Relaxed point defects in MgZr3N4 (I4/mmm)

Each is one defect in a periodic cell, named by the atoms that it adds and removes. Nearby atoms may have rearranged, and its site needn't be the most stable one. Unless it was free, the lattice is the bulk crystal's, which may come from another functional.

Cu in place of one Mg atom (CuMg9N40Zr30), relaxed in r2SCAN:
80
Lattice="-9.0592 4.5296 0 -4.5296 -9.0592 0 -9.0592 -4.5296 9.1025" pbc="T T T"
N -4.536 -2.276 -0.001
Cu -13.309 -4.251 0.247
Zr -6.794 -9.064 2.239
N -9.063 -4.532 2.245
Zr -9.059 2.265 2.236
N -11.326 -6.791 2.304
Zr -9.06 -6.8 2.25
N -6.79 -6.799 2.3
N -13.597 -4.54 2.33
Zr -11.32 -4.534 2.259
Zr -6.79 -4.533 2.269
N -4.529 -4.531 2.25
Zr -13.591 -2.257 2.267
N -11.326 -2.266 2.302
Zr -9.059 -2.263 2.267
N -6.792 -2.267 2.304
Zr -4.527 -2.267 2.269
Zr -11.322 0.004 2.276
N -9.059 -0.003 2.253
Zr -6.798 0.002 2.276
N -4.53 0 2.255
N -11.323 2.266 2.304
N -11.322 -9.06 4.55
Mg -15.846 -6.788 4.548
N -9.059 -6.796 4.544
N -11.325 -4.531 4.546
Zr -9.053 -4.533 4.532
N -6.798 -4.531 4.549
N -9.059 -2.267 4.549
N -4.53 -2.264 4.549
Zr -9.063 -9.058 4.55
N -13.587 -6.793 4.553
Mg -11.322 -6.787 4.551
Mg -6.8 -6.801 4.55
N -15.85 -4.53 4.55
Zr -13.586 -4.53 4.565
N -13.589 -2.269 4.551
Mg -11.323 -2.274 4.553
Mg -6.797 -2.268 4.551
Zr -13.588 0.002 4.552
N -11.324 -0.001 4.551
Zr -9.058 0 4.551
N -11.327 -11.326 6.797
Zr -15.849 -9.065 6.821
N -13.587 -9.06 6.849
Zr -11.324 -9.058 6.826
Zr -18.119 -6.801 6.826
N -15.852 -6.797 6.796
Zr -13.587 -6.798 6.84
N -11.324 -6.796 6.797
N -18.117 -4.533 6.84
Zr -15.864 -4.528 6.836
N -13.593 -4.533 6.838
N -9.069 -4.54 6.763
N -15.856 -2.264 6.793
Zr -13.593 -2.26 6.846
N -11.322 -2.269 6.797
Zr -9.061 -2.281 6.844
Zr -15.868 -0.005 6.838
N -18.121 -9.062 6.85
Zr -9.061 -6.781 6.863
Zr -11.304 -4.534 6.867
Zr -15.84 -11.355 9.099
N -13.595 -11.241 9.097
N -20.3 -9.062 9.096
Mg -18.1 -9.064 9.097
N -15.86 -9.058 9.1
Mg -13.584 -9.043 9.1
Zr -20.385 -6.792 9.098
N -18.114 -6.788 9.1
Zr -15.856 -6.796 9.101
Zr -11.294 -6.772 9.1
N -20.383 -4.534 9.101
Mg -18.124 -4.548 9.099
N -15.846 -4.538 9.1
Mg -13.61 -4.532 9.1
N -11.421 -4.536 9.098
N -18.123 -2.363 9.098
Zr -15.884 -2.253 9.099
N -13.591 -2.265 9.1

Cu in place of one Zr atom (CuMg10N40Zr29), relaxed in r2SCAN:
80
Lattice="-9.0592 4.5296 0 -4.5296 -9.0592 0 -9.0592 -4.5296 9.1025" pbc="T T T"
Zr -6.792 -6.801 0.002
N -4.531 -6.791 0.01
N -11.319 -4.536 0.007
Mg -9.06 -4.539 0.001
N -2.265 -4.527 0
Zr -11.329 -2.269 0.001
Zr -2.264 -2.26 0
Mg -9.056 0.011 -0.001
Mg -4.523 0.001 0.01
N -2.267 -0.001 -0.001
N -9.061 2.256 0.005
Zr -6.799 2.261 0
N -13.595 -4.538 2.18
Zr -6.756 -9.061 2.332
Zr -13.589 -6.755 2.324
N -11.333 -6.791 2.311
Zr -9.061 -6.796 2.276
N -6.788 -6.804 2.315
Zr -11.366 -4.528 2.307
N -9.064 -4.535 2.261
Zr -6.777 -4.528 2.266
N -4.527 -4.535 2.26
Zr -13.588 -2.307 2.302
N -11.328 -2.272 2.318
Zr -9.057 -2.287 2.255
N -6.795 -2.267 2.296
Zr -4.531 -2.251 2.262
Zr -11.324 -0.004 2.28
N -9.063 0.001 2.259
Zr -6.814 -0.008 2.267
N -4.526 0.001 2.259
N -11.318 2.27 2.312
N -11.331 -9.076 4.549
Zr -9.093 -9.05 4.546
N -13.588 -6.929 4.544
Mg -11.372 -6.761 4.548
Mg -15.807 -6.746 4.548
N -15.983 -4.532 4.545
N -11.223 -4.531 4.547
N -6.798 -4.525 4.55
Mg -15.816 -2.306 4.55
Mg -11.332 -2.281 4.55
N -9.051 -2.277 4.549
N -4.543 -2.27 4.549
N -13.59 -2.16 4.548
Zr -13.576 0.017 4.55
Zr -9.069 -0.03 4.55
N -9.066 -6.796 4.551
Zr -9.039 -4.544 4.553
Mg -6.796 -2.271 4.55
N -11.326 -0.007 4.55
Cu -13.319 -4.246 4.754
Zr -13.586 -11.34 6.847
N -11.324 -11.326 6.8
N -18.114 -9.063 6.842
Zr -15.851 -9.056 6.82
N -13.59 -9.056 6.841
Zr -11.34 -9.066 6.834
Zr -18.121 -6.777 6.838
N -15.846 -6.787 6.778
Zr -13.587 -6.763 6.773
N -11.33 -6.788 6.791
Zr -9.059 -6.8 6.823
N -18.113 -4.529 6.838
Zr -15.82 -4.531 6.768
Zr -11.346 -4.529 6.803
N -9.063 -4.534 6.843
N -15.846 -2.271 6.788
Zr -13.588 -2.289 6.813
N -11.327 -2.269 6.795
Zr -15.838 0.004 6.835
N -13.59 -4.532 6.893
N -15.852 -9.063 9.101
Mg -13.588 -9.057 9.101
N -18.117 -6.796 9.099
Zr -15.844 -6.789 9.096
N -13.585 -6.796 9.088
N -15.856 -4.527 9.088
Mg -9.066 -4.54 9.094
N -13.588 -2.262 9.096

Cu in place of one N atom (CuMg10N39Zr30), relaxed in r2SCAN:
80
Lattice="-9.0592 4.5296 0 -4.5296 -9.0592 0 -9.0592 -4.5296 9.1025" pbc="T T T"
N -9.059 -6.791 0.005
Zr -6.785 -6.8 0.005
N -6.798 -4.52 0
Zr -11.33 -2.273 0.003
N -9.049 -2.263 0
Zr -6.796 -2.267 0.009
N -4.54 -2.27 0.006
Zr -2.256 -2.257 0.006
N -6.795 -0.01 0.006
Zr -6.806 2.273 0.005
Cu -13.589 -4.531 2.221
Zr -6.93 -9.04 2.259
N -11.31 -6.819 2.303
Zr -9.06 -6.794 2.276
N -6.806 -6.77 2.304
Zr -11.188 -4.546 2.253
N -9.013 -4.518 2.26
Zr -6.8 -4.542 2.283
N -4.542 -4.483 2.258
N -11.299 -2.251 2.304
Zr -9.072 -2.259 2.279
N -6.793 -2.264 2.304
Zr -4.516 -2.272 2.283
Zr -13.568 -2.127 2.255
Zr -11.322 -0.001 2.281
N -9.047 -0.047 2.258
Zr -6.79 0.011 2.287
N -4.576 -0.011 2.26
Zr -9.078 2.128 2.253
N -11.348 2.253 2.305
Mg -15.842 -6.776 4.542
Mg -11.342 -6.782 4.54
Mg -15.837 -2.274 4.541
Mg -11.333 -2.284 4.541
Mg -6.796 -2.267 4.549
Zr -13.598 -9.055 4.565
N -11.33 -9.062 4.561
Zr -9.06 -9.053 4.566
N -18.12 -6.788 4.561
N -13.591 -6.822 4.585
N -9.059 -6.795 4.556
N -15.882 -4.528 4.585
Zr -13.59 -4.526 4.649
N -11.298 -4.531 4.578
Zr -9.062 -4.539 4.571
N -6.787 -4.527 4.554
N -9.056 -2.271 4.555
N -13.587 -2.238 4.583
Zr -13.576 -0.002 4.567
N -11.325 0.002 4.562
Zr -13.585 -11.307 6.83
N -11.322 -11.322 6.796
Zr -15.853 -9.063 6.824
Zr -11.323 -9.06 6.827
Zr -18.122 -6.797 6.829
N -15.856 -6.795 6.812
Zr -13.588 -6.806 6.83
N -11.327 -6.799 6.804
Zr -9.065 -6.81 6.829
Zr -15.866 -4.524 6.828
Zr -11.328 -4.528 6.828
N -9.052 -4.528 6.842
N -15.852 -2.266 6.801
Zr -13.588 -2.252 6.832
N -11.323 -2.261 6.803
Zr -15.838 -0.004 6.827
N -18.109 -9.052 6.856
N -13.588 -9.057 6.855
N -18.127 -4.542 6.855
N -13.6 -4.532 6.878
Mg -9.058 -4.53 8.951
N -13.591 -11.267 9.069
N -20.327 -9.058 9.068
Mg -18.098 -9.06 9.083
N -11.324 -9.059 9.101
Mg -13.587 -9.04 9.084
Mg -18.121 -4.55 9.084
Mg -13.609 -4.529 9.085
N -11.379 -4.532 9.076
N -18.118 -2.323 9.069

Ag in place of one Mg atom (AgMg9N40Zr30), relaxed in r2SCAN:
80
Lattice="-9.0592 4.5296 0 -4.5296 -9.0592 0 -9.0592 -4.5296 9.1025" pbc="T T T"
N -9.056 -6.793 0.001
Zr -6.781 -6.804 0.001
N -4.529 -6.631 0
Ag -13.585 -4.527 0.003
Mg -4.524 -4.496 0.001
Zr -6.791 -2.263 0.001
N -4.535 -2.28 0.004
Zr -2.246 -2.258 0.003
N -11.321 0.001 0.001
Mg -9.06 -0.03 0.002
N -6.776 -0.007 0.003
Mg -4.558 -0.001 0.004
N -2.42 -0.003 0.005
N -9.054 2.105 0.002
Zr -6.801 2.278 0.001
Zr -11.321 -4.529 2.247
Zr -6.8 -9.057 2.263
N -11.327 -6.788 2.307
Zr -9.056 -6.798 2.251
N -6.787 -6.797 2.306
N -9.055 -4.525 2.251
Zr -6.786 -4.532 2.268
N -4.53 -4.525 2.263
Zr -13.585 -2.256 2.256
N -11.325 -2.267 2.302
Zr -9.061 -2.256 2.262
N -6.791 -2.264 2.307
Zr -4.522 -2.265 2.275
Zr -11.322 0.002 2.277
N -9.054 -0.002 2.262
Zr -6.791 0.007 2.281
N -4.528 0 2.264
N -11.317 2.271 2.309
Zr -9.055 2.259 2.258
N -13.584 -4.527 2.414
N -9.057 -6.793 4.548
Zr -9.053 -4.529 4.521
N -6.793 -4.528 4.548
N -9.057 -2.263 4.547
Zr -13.586 -9.058 4.552
N -11.321 -9.058 4.552
Zr -9.062 -9.059 4.553
N -18.116 -6.793 4.552
Mg -15.846 -6.788 4.554
N -13.585 -6.792 4.558
Mg -11.319 -6.783 4.552
N -15.85 -4.528 4.556
Zr -13.588 -4.526 4.584
N -11.321 -4.528 4.552
Mg -15.851 -2.263 4.552
N -13.585 -2.263 4.556
Mg -11.323 -2.272 4.553
Mg -6.796 -2.267 4.55
Zr -13.58 0.004 4.552
N -11.321 0.002 4.552
N -9.058 -4.529 6.692
Zr -13.587 -11.315 6.846
N -11.326 -11.326 6.796
N -18.114 -9.056 6.842
Zr -15.851 -9.062 6.823
N -13.588 -9.054 6.843
Zr -11.32 -9.057 6.828
Zr -18.119 -6.791 6.83
N -15.851 -6.792 6.798
Zr -13.581 -6.8 6.843
N -11.317 -6.79 6.801
Zr -9.056 -6.799 6.849
N -18.112 -4.53 6.842
Zr -15.856 -4.524 6.838
N -15.855 -2.258 6.798
N -11.315 -2.268 6.798
Zr -15.842 0 6.84
N -13.587 -4.531 6.853
Zr -11.32 -4.528 6.858
Zr -13.586 -2.257 6.854
N -20.221 -9.052 9.1
Mg -18.083 -9.055 9.101
N -15.866 -9.048 9.101
Zr -20.396 -6.798 9.101
N -18.107 -6.776 9.101

Ag in place of one Zr atom (AgMg10N40Zr29), relaxed in r2SCAN:
80
Lattice="-9.0592 4.5296 0 -4.5296 -9.0592 0 -9.0592 -4.5296 9.1025" pbc="T T T"
Zr -6.792 -6.796 0.001
N -4.528 -6.78 0.008
N -11.308 -4.531 0.007
Mg -9.056 -4.537 0
N -6.792 -4.53 0
Mg -4.527 -4.528 0.001
Zr -11.325 -2.264 0.002
N -9.056 -2.263 0.001
Zr -6.787 -2.262 0
Zr -2.26 -2.259 0.001
N -11.32 0.004 0.002
Mg -9.057 0.011 0.002
Mg -4.52 0.007 0.029
N -2.262 0.002 0.001
N -9.057 2.253 0.005
Zr -6.791 2.267 0.001
N -13.585 -4.528 2.109
Zr -6.76 -9.057 2.306
Zr -13.585 -6.763 2.298
N -11.329 -6.785 2.316
Zr -9.057 -6.789 2.275
N -6.782 -6.8 2.316
Zr -11.35 -4.526 2.303
N -9.057 -4.53 2.263
Zr -6.772 -4.524 2.263
N -4.524 -4.529 2.26
Zr -13.585 -2.29 2.297
N -11.328 -2.272 2.322
Zr -9.054 -2.284 2.259
N -6.791 -2.263 2.299
Zr -4.527 -2.247 2.258
Zr -11.32 0 2.28
N -9.06 0.002 2.261
Zr -6.814 -0.004 2.264
N -4.525 0.005 2.259
N -11.312 2.275 2.316
Zr -9.093 -9.043 4.548
N -13.583 -6.963 4.55
N -9.071 -11.313 4.553
N -11.329 -9.073 4.553
Mg -15.824 -6.76 4.552
Mg -11.355 -6.767 4.552
N -9.056 -6.793 4.552
N -16.019 -4.528 4.551
Ag -13.586 -4.528 4.555
N -11.153 -4.527 4.553
Zr -9.02 -4.542 4.556
N -6.784 -4.513 4.552
Mg -15.817 -2.289 4.553
Mg -11.348 -2.296 4.553
N -9.042 -2.273 4.552
Mg -6.791 -2.263 4.552
N -13.588 -2.092 4.554
Zr -13.57 0.036 4.551
N -11.321 0.002 4.552
Zr -9.072 -0.033 4.554
Zr -13.585 -11.338 6.847
N -11.321 -11.322 6.805
N -18.111 -9.058 6.844
Zr -15.851 -9.056 6.824
N -13.588 -9.056 6.844
Zr -11.34 -9.062 6.841
Zr -18.118 -6.772 6.846
N -15.844 -6.784 6.782
Zr -13.586 -6.765 6.808
N -11.33 -6.785 6.788
Zr -9.055 -6.796 6.83
N -18.114 -4.526 6.842
Zr -15.821 -4.53 6.803
Zr -11.352 -4.528 6.8
N -9.058 -4.531 6.846
N -15.842 -2.27 6.788
Zr -13.586 -2.293 6.807
N -11.329 -2.272 6.788
Zr -15.828 0.007 6.841
N -13.587 -4.527 6.996
N -18.114 -11.309 9.099
N -13.584 -6.805 9.097
N -15.863 -4.525 9.098
Mg -9.062 -4.533 9.077

Ag in place of one N atom (AgMg10N39Zr30), relaxed in r2SCAN:
80
Lattice="-9.0592 4.5296 0 -4.5296 -9.0592 0 -9.0592 -4.5296 9.1025" pbc="T T T"
Zr -7.061 -6.806 0.004
Ag -4.53 -6.794 0
N -11.306 -4.53 -0.001
Mg -9.059 -4.53 0
N -6.812 -4.529 0.001
Zr -2.265 -2.265 0
N -4.522 -2.234 0
N -11.298 0.008 0
N -6.794 0 0
Mg -4.558 -0.039 0.003
N -2.291 -0.008 0
N -9.067 2.234 0
Zr -6.795 2.258 0.003
N -4.61 2.256 0.016
Mg -9.058 4.308 0.001
N -9.06 -4.535 2.221
N -9.049 0.005 2.228
Zr -6.792 -9.042 2.276
Zr -13.595 -6.8 2.296
N -11.341 -6.792 2.324
Zr -9.084 -6.788 2.307
N -6.803 -6.795 2.343
N -13.589 -4.547 2.269
Zr -11.331 -4.512 2.269
Zr -6.791 -4.549 2.27
N -4.531 -4.51 2.267
N -11.33 -2.262 2.327
Zr -9.035 -2.27 2.283
N -6.773 -2.265 2.311
Zr -4.519 -2.264 2.295
Zr -11.325 -0.016 2.272
Zr -6.794 0.003 2.275
N -4.539 -0.001 2.252
N -11.322 2.266 2.311
Zr -13.601 -2.259 2.558
N -11.32 -9.06 4.544
Zr -13.591 -9.036 4.535
N -18.104 -6.779 4.545
Mg -15.852 -6.793 4.549
Zr -9.063 -4.552 4.532
N -9.05 -2.263 4.462
Mg -6.751 -2.266 4.519
Zr -9.059 -9.059 4.551
N -13.589 -6.794 4.551
Mg -11.326 -6.795 4.553
N -9.073 -6.81 4.558
Mg -6.838 -6.793 4.584
Zr -13.587 -4.552 4.568
N -15.858 -4.529 4.559
N -11.326 -4.528 4.552
N -6.794 -4.53 4.551
N -13.598 -2.267 4.64
Mg -11.324 -2.265 4.551
Zr -13.585 0.022 4.57
N -11.322 -0.002 4.55
Zr -9.047 -2.271 6.544
N -11.316 -11.323 6.759
Zr -15.847 -9.077 6.834
Zr -11.327 -9.076 6.826
N -13.588 -9.042 6.833
Zr -18.094 -6.801 6.796
N -15.837 -6.797 6.779
Zr -13.583 -6.789 6.807
N -11.326 -6.795 6.791
Zr -9.07 -6.796 6.808
Zr -15.854 -4.533 6.828
Zr -11.324 -4.514 6.83
N -9.058 -4.549 6.836
N -15.875 -2.264 6.792
Zr -13.613 -2.26 6.819
N -11.318 -2.267 6.776
Zr -15.857 0.019 6.832
N -18.117 -9.053 6.882
N -18.109 -4.529 6.85
N -13.599 -4.535 6.874
Mg -13.59 -8.838 9.101
Zr -20.117 -6.783 9.099
N -18.038 -6.786 9.086
Zr -15.853 -6.787 9.099
Mg -18.09 -4.49 9.099

Hg in place of one Mg atom (HgMg9N40Zr30), relaxed in r2SCAN:
80
Lattice="-9.0592 4.5296 0 -4.5296 -9.0592 0 -9.0592 -4.5296 9.1025" pbc="T T T"
N -9.055 -6.793 0.001
Zr -6.807 -6.785 0.002
N -4.528 -6.646 0.001
Hg -13.582 -4.526 0.003
Mg -9.028 -4.519 0
Mg -4.531 -4.5 0.002
Zr -6.792 -2.263 0.001
N -4.531 -2.279 0.004
Zr -2.268 -2.28 0.002
Zr -11.313 -2.245 0
N -11.321 0 0.001
Mg -9.051 -0.027 0.001
N -6.779 -0.004 0.003
Mg -4.556 -0.007 0.002
N -2.404 0 0.004
N -9.056 2.12 0.001
Zr -6.776 2.258 0.001
N -9.054 -4.523 2.239
Zr -6.815 -9.057 2.296
N -11.328 -6.787 2.311
Zr -9.057 -6.799 2.263
N -6.785 -6.797 2.309
Zr -11.303 -4.527 2.286
Zr -6.791 -4.529 2.278
N -4.53 -4.524 2.252
N -11.325 -2.269 2.308
Zr -9.058 -2.251 2.271
N -6.791 -2.263 2.311
Zr -4.525 -2.269 2.281
Zr -13.585 -2.24 2.289
Zr -11.322 0.002 2.282
N -9.052 -0.001 2.252
Zr -6.785 0.004 2.284
N -4.531 -0.004 2.252
Zr -9.055 2.241 2.289
N -11.317 2.272 2.312
N -13.585 -4.527 2.397
N -9.056 -6.793 4.55
Zr -9.05 -4.528 4.521
N -6.791 -4.527 4.549
N -9.056 -2.265 4.549
Mg -6.791 -2.261 4.547
Zr -13.586 -9.058 4.553
N -11.323 -9.059 4.551
Zr -9.062 -9.062 4.553
N -18.116 -6.792 4.552
Mg -15.85 -6.793 4.557
N -13.587 -6.791 4.556
Mg -11.319 -6.793 4.552
N -15.852 -4.528 4.556
Zr -13.591 -4.527 4.583
N -11.322 -4.528 4.552
Mg -15.851 -2.264 4.552
N -13.586 -2.264 4.555
Mg -11.322 -2.262 4.553
Zr -13.58 0.007 4.552
N -11.319 0.002 4.553
N -9.056 -4.529 6.71
Zr -13.587 -11.298 6.815
N -11.326 -11.328 6.794
Zr -15.857 -9.06 6.82
Zr -11.319 -9.057 6.824
Zr -18.117 -6.788 6.824
N -15.851 -6.793 6.794
Zr -13.584 -6.805 6.835
N -11.318 -6.788 6.795
Zr -9.056 -6.815 6.818
Zr -15.851 -4.527 6.829
Zr -11.337 -4.53 6.82
N -15.856 -2.258 6.794
Zr -13.586 -2.256 6.842
N -11.313 -2.268 6.795
Zr -15.827 0 6.808
N -18.112 -9.053 6.854
N -13.59 -9.054 6.852
N -18.111 -4.532 6.852
N -13.59 -4.534 6.864
N -20.236 -9.054 9.1
N -15.864 -9.052 9.101
N -18.111 -6.777 9.101

Hg in place of one Zr atom (HgMg10N40Zr29), relaxed in r2SCAN:
80
Lattice="-9.0592 4.5296 0 -4.5296 -9.0592 0 -9.0592 -4.5296 9.1025" pbc="T T T"
Zr -6.792 -6.788 0.002
N -4.524 -6.779 0.003
N -11.31 -4.527 0.004
Mg -9.052 -4.529 0
N -6.793 -4.526 0.002
Mg -4.527 -4.528 0.001
N -9.056 -2.263 0.001
Zr -6.79 -2.267 0.004
N -4.529 -2.276 -0.001
Zr -2.261 -2.268 0.001
N -11.319 0 0
Mg -9.061 0.002 0.002
Mg -4.528 0.005 0.037
N -2.262 0.002 0.001
N -9.055 2.253 0.003
Zr -6.791 2.267 0.001
N -13.585 -4.528 2.099
Zr -6.779 -9.058 2.263
N -11.33 -6.785 2.318
Zr -9.055 -6.789 2.271
N -6.783 -6.798 2.32
Zr -11.331 -4.528 2.267
N -9.061 -4.528 2.259
Zr -6.777 -4.526 2.273
N -4.525 -4.533 2.254
Zr -13.588 -2.273 2.259
N -11.326 -2.27 2.316
Zr -9.055 -2.278 2.263
N -6.793 -2.264 2.304
Zr -4.525 -2.253 2.259
Zr -11.321 0.002 2.287
N -9.06 0.005 2.254
Zr -6.81 -0.001 2.271
N -4.522 0.004 2.255
N -11.313 2.273 2.32
Zr -9.056 2.279 2.258
Zr -9.088 -9.048 4.548
N -9.067 -11.319 4.553
N -11.321 -9.07 4.553
N -13.584 -6.937 4.552
Mg -15.833 -6.771 4.552
Mg -11.341 -6.774 4.552
N -9.056 -6.793 4.552
N -15.991 -4.53 4.554
Hg -13.585 -4.528 4.553
N -11.18 -4.526 4.551
Zr -9.024 -4.537 4.557
N -6.791 -4.515 4.552
Mg -15.83 -2.282 4.553
Mg -11.339 -2.285 4.553
N -9.045 -2.266 4.551
Mg -6.791 -2.263 4.552
N -13.588 -2.119 4.553
Zr -13.576 0.031 4.552
N -11.321 0.002 4.552
Zr -9.066 -0.027 4.553
Zr -13.587 -11.332 6.846
N -11.319 -11.321 6.801
Zr -15.851 -9.058 6.817
Zr -11.335 -9.06 6.832
Zr -18.117 -6.778 6.842
N -15.846 -6.786 6.789
Zr -13.583 -6.783 6.846
N -11.33 -6.787 6.785
Zr -9.057 -6.797 6.834
N -18.11 -4.527 6.846
Zr -15.84 -4.528 6.838
Zr -11.333 -4.527 6.842
N -9.061 -4.53 6.85
N -15.842 -2.271 6.787
Zr -13.585 -2.275 6.847
N -11.329 -2.269 6.785
Zr -15.832 0.004 6.834
N -18.112 -9.061 6.851
N -13.587 -9.052 6.851
N -13.587 -4.528 7.006
N -18.116 -11.309 9.101
Zr -20.382 -6.789 9.1
N -15.862 -4.529 9.101
Mg -9.054 -4.531 9.068

Hg in place of one N atom (HgMg10N39Zr30), relaxed in r2SCAN:
80
Lattice="-9.0592 4.5296 0 -4.5296 -9.0592 0 -9.0592 -4.5296 9.1025" pbc="T T T"
Zr -7.083 -6.805 0.01
Hg -4.526 -6.794 0.001
N -11.294 -4.54 0.001
Mg -9.056 -4.528 0.001
N -6.818 -4.516 0.002
Mg -4.519 -4.28 -0.001
Zr -2.262 -2.263 0.001
N -4.521 -2.226 0.001
N -11.284 0.025 0.001
N -6.791 0.002 0.001
Mg -4.56 -0.039 0.005
N -2.299 -0.021 0.002
N -9.062 2.229 0.002
Zr -6.802 2.264 0.007
N -4.628 2.257 0.017
Mg -9.063 4.282 0.003
N -9.058 -4.534 2.229
N -9.045 0.007 2.236
Zr -6.792 -9.03 2.277
Zr -13.596 -6.797 2.299
N -11.341 -6.792 2.324
Zr -9.081 -6.787 2.312
N -13.588 -4.558 2.279
Zr -6.785 -4.557 2.264
Zr -11.33 -4.501 2.263
N -4.526 -4.496 2.278
Zr -9.033 -2.269 2.28
N -6.766 -2.262 2.308
Zr -4.511 -2.261 2.298
Zr -11.322 -0.026 2.267
Zr -6.789 0.006 2.279
N -4.537 0.001 2.254
N -11.318 2.267 2.312
N -6.825 -6.793 2.375
N -11.3 -2.262 2.357
Zr -13.598 -2.258 2.566
N -11.317 -9.055 4.543
Zr -13.585 -9.038 4.538
N -18.096 -6.779 4.542
Mg -15.847 -6.795 4.549
Zr -9.058 -4.548 4.536
N -9.037 -2.262 4.451
Mg -6.747 -2.268 4.518
Zr -9.056 -9.057 4.552
N -13.586 -6.793 4.552
Mg -11.324 -6.79 4.556
N -9.076 -6.806 4.562
Mg -6.836 -6.788 4.587
N -15.854 -4.53 4.562
Zr -13.586 -4.547 4.567
N -11.323 -4.528 4.554
N -6.791 -4.528 4.552
Mg -11.321 -2.263 4.552
Zr -13.584 0.023 4.569
N -11.319 0.002 4.551
N -13.604 -2.264 4.654
Zr -9.044 -2.267 6.538
N -11.287 -11.322 6.73
N -11.342 -2.265 6.747
Zr -15.842 -9.084 6.842
Zr -11.321 -9.085 6.828
N -13.584 -9.027 6.825
Zr -18.09 -6.798 6.793
N -15.83 -6.793 6.781
Zr -13.576 -6.788 6.805
N -11.324 -6.793 6.793
Zr -9.072 -6.795 6.807
N -9.057 -4.56 6.826
Zr -15.853 -4.531 6.825
Zr -11.32 -4.5 6.838
N -15.876 -2.264 6.797
Zr -13.609 -2.257 6.824
Zr -15.857 0.031 6.841
N -18.113 -9.051 6.876
N -18.104 -4.527 6.85
N -13.597 -4.534 6.869
Zr -20.088 -6.78 9.095
N -18.014 -6.783 9.088
Zr -15.84 -6.791 9.098
Mg -18.082 -4.487 9.1

As in place of one Mg atom (AsMg9N40Zr30), relaxed in r2SCAN:
80
Lattice="-9.0592 4.5296 0 -4.5296 -9.0592 0 -9.0592 -4.5296 9.1025" pbc="T T T"
N -4.508 -6.867 0.006
N -9.073 -6.778 0
Zr -6.848 -6.799 0.001
N -11.394 -4.505 0.006
Mg -9.032 -4.524 0.001
N -6.782 -4.542 0
Mg -4.531 -4.499 0.001
N -2.27 -4.533 0.002
As -13.444 -4.385 0.047
N -9.055 -2.268 0.001
Zr -6.79 -2.261 0.002
N -4.529 -2.269 0.001
Zr -2.259 -2.264 0.001
Zr -11.266 -2.203 0.002
Mg -9.046 -0.012 0.001
N -6.786 -0.008 0.001
N -2.342 0.014 0.003
N -9.05 2.19 0.003
Zr -6.793 2.216 0.001
N -13.58 -4.52 2.214
N -9.058 -4.524 2.226
N -4.531 -4.527 2.231
N -9.049 -0.005 2.245
N -4.537 -0.006 2.248
Zr -6.818 -9.057 2.278
N -11.33 -6.788 2.314
Zr -9.068 -6.792 2.279
N -6.785 -6.798 2.307
Zr -11.297 -4.53 2.333
Zr -6.797 -4.533 2.282
N -11.326 -2.269 2.314
Zr -9.055 -2.258 2.287
N -6.788 -2.267 2.317
Zr -4.523 -2.274 2.273
Zr -13.583 -2.237 2.331
Zr -11.319 0.009 2.288
Zr -6.786 -0.001 2.284
Zr -9.058 2.239 2.272
N -11.318 2.276 2.313
Zr -9.055 -4.534 4.54
N -6.788 -4.529 4.546
N -9.055 -2.26 4.549
Mg -6.78 -2.255 4.543
Zr -13.589 -9.051 4.553
N -11.32 -9.056 4.553
Zr -9.056 -9.053 4.552
N -18.114 -6.788 4.551
Mg -15.849 -6.79 4.551
N -13.585 -6.79 4.554
Mg -11.323 -6.8 4.557
N -9.057 -6.795 4.551
Mg -6.801 -6.802 4.55
N -15.851 -4.526 4.552
Zr -13.585 -4.528 4.559
N -11.321 -4.526 4.558
N -13.586 -2.263 4.559
Mg -11.319 -2.256 4.559
Zr -13.58 0.002 4.553
N -11.318 0.001 4.554
N -11.325 -11.327 6.793
Zr -15.855 -9.06 6.824
Zr -11.32 -9.052 6.822
Zr -18.112 -6.792 6.821
N -15.848 -6.797 6.787
Zr -13.585 -6.797 6.83
N -11.319 -6.787 6.792
Zr -9.058 -6.804 6.833
Zr -15.85 -4.533 6.819
Zr -11.334 -4.53 6.822
N -9.048 -4.52 6.846
N -15.858 -2.259 6.789
Zr -13.595 -2.26 6.82
N -11.315 -2.267 6.797
Zr -9.053 -2.253 6.777
Zr -15.841 -0.001 6.772
N -18.119 -9.051 6.877
N -13.588 -9.061 6.872
N -18.112 -4.537 6.857
N -13.596 -4.534 6.857
Mg -13.606 -4.541 9.101
